Relaxed surfaces of HoRh6GeSi3 (P-6m2)

Miller indices refer to the conventional cell with roughly a = 7.1 Å, c = 3.8 Å. A slab's termination, or an adsorbate's site, needn't be the most stable one. Unless it was free, the lattice is the bulk crystal's, which may come from another functional.

A (0001) slab (2 Ge, 2 Ho, 12 Rh and 6 Si atoms), relaxed in RPBE with the first 11 atoms held:
22
Lattice="7.1253 0 0 -3.5627 6.1707 0 0 0 21.037" pbc="T T F"
Si 2.167 1.251 6.472
Si 4.958 1.251 6.472
Rh 0 2.289 6.451
Si 3.563 3.669 6.472
Rh -1.581 5.026 6.451
Rh 1.581 5.026 6.451
Ho 0 0 8.319
Rh 3.563 0.438 8.319
Rh 2.161 2.866 8.319
Rh 4.964 2.866 8.319
Ge 0 4.114 8.319
Si 2.152 1.243 10.229
Si 4.973 1.243 10.229
Si 3.563 3.686 10.229
Rh 0 2.388 10.27
Rh -1.495 4.977 10.27
Rh 1.495 4.977 10.27
Ho 0 0 11.938
Rh 3.563 0.465 12.009
Rh 2.184 2.853 12.009
Rh 4.941 2.853 12.009
Ge 0 4.114 12.202

A (0001) slab (2 Ge, 2 Ho, 12 Rh and 6 Si atoms), relaxed in RPBE with the first 11 atoms held:
22
Lattice="7.1253 0 0 -3.5627 6.1707 0 0 0 21.037" pbc="T T F"
Ge 0 4.114 6.373
Ho 0 0 6.612
Rh 3.563 0.46 6.553
Rh 2.18 2.855 6.553
Rh 4.945 2.855 6.553
Si 2.137 1.234 8.319
Si 4.988 1.234 8.319
Rh 0 2.391 8.319
Si 3.563 3.703 8.319
Rh -1.492 4.975 8.319
Rh 1.492 4.975 8.319
Rh 3.563 0.416 10.195
Rh 2.141 2.877 10.195
Rh 4.984 2.877 10.195
Ho 0 0 10.285
Ge 0 4.114 10.448
Si 2.221 1.282 12.086
Si 4.904 1.282 12.086
Rh 0 2.225 12.133
Si 3.563 3.606 12.086
Rh -1.636 5.058 12.133
Rh 1.636 5.058 12.133

A (0001) slab with CO added as an adsorbate (1 C, 2 Ge, 2 Ho, 1 O, 12 Rh and 6 Si atoms), relaxed in RPBE with the first 11 atoms held:
24
Lattice="7.1253 0 0 -3.5627 6.1707 0 0 0 21.037" pbc="T T F"
Si 2.167 1.251 6.472
Si 4.958 1.251 6.472
Rh 0 2.289 6.451
Si 3.563 3.669 6.472
Rh -1.581 5.026 6.451
Rh 1.581 5.026 6.451
Ho 0 0 8.319
Rh 3.563 0.438 8.319
Rh 2.161 2.866 8.319
Rh 4.964 2.866 8.319
Ge 0 4.114 8.319
Si 2.12 1.224 10.191
Si 5.005 1.224 10.19
Si 3.563 3.723 10.19
Rh 0 2.397 10.271
Rh -1.486 4.972 10.271
Rh 1.487 4.972 10.271
Ho 0 0 11.926
Rh 3.563 0.479 11.995
Rh 2.196 2.846 11.995
Rh 4.93 2.846 11.995
Ge 0 4.114 12.18
C 3.563 2.057 13.382
O 3.563 2.057 14.585

A (0001) slab with CO added as an adsorbate (1 C, 2 Ge, 2 Ho, 1 O, 12 Rh and 6 Si atoms), relaxed in RPBE with the first 11 atoms held:
24
Lattice="7.1253 0 0 -3.5627 6.1707 0 0 0 21.037" pbc="T T F"
Si 2.167 1.251 6.472
Si 4.958 1.251 6.472
Rh 0 2.289 6.451
Si 3.563 3.669 6.472
Rh -1.581 5.026 6.451
Rh 1.581 5.026 6.451
Ho 0 0 8.319
Rh 3.563 0.438 8.319
Rh 2.161 2.866 8.319
Rh 4.964 2.866 8.319
Ge 0 4.114 8.319
Si 2.117 1.221 10.205
Si 5.002 1.226 10.162
Rh 0.012 2.383 10.244
Si 3.564 3.726 10.206
Rh 1.505 4.969 10.244
Rh -1.459 4.956 10.354
Rh 2.242 2.819 11.949
Ho 7.068 0.034 12.024
Rh 3.662 0.424 12.066
Rh 5.026 2.787 12.066
Ge 0.105 4.053 12.205
C 5.002 1.225 13.293
O 5.835 0.745 14.066
